Relaxed crystal structures

Co2O3 (I-4m2), relaxed in r2SCAN+U+rVV10:
{"group": "I-4m2", "cell": {"a": 3.262, "c": 10.833}, "sites": [["Co", "4f", 0, 0.5, 0.1072], ["O", "2a", 0, 0, 0], ["O", "4e", 0, 0, 0.3337]]}

Co6O7 (C2/m), relaxed in r2SCAN+U+rVV10:
{"group": "C2/m", "cell": {"a": 5.346, "b": 3.077, "c": 16.178, "beta": 91.04}, "sites": [["Co", "4i", 0.0129, 0, 0.2221], ["Co", "4i", 0.3292, 0, 0.9265], ["Co", "4i", 0.3444, 0, 0.603], ["O", "2a", 0, 0, 0], ["O", "4i", 0.3186, 0, 0.7156], ["O", "4i", 0.3305, 0, 0.4317], ["O", "4i", 0.3418, 0, 0.1468]]}
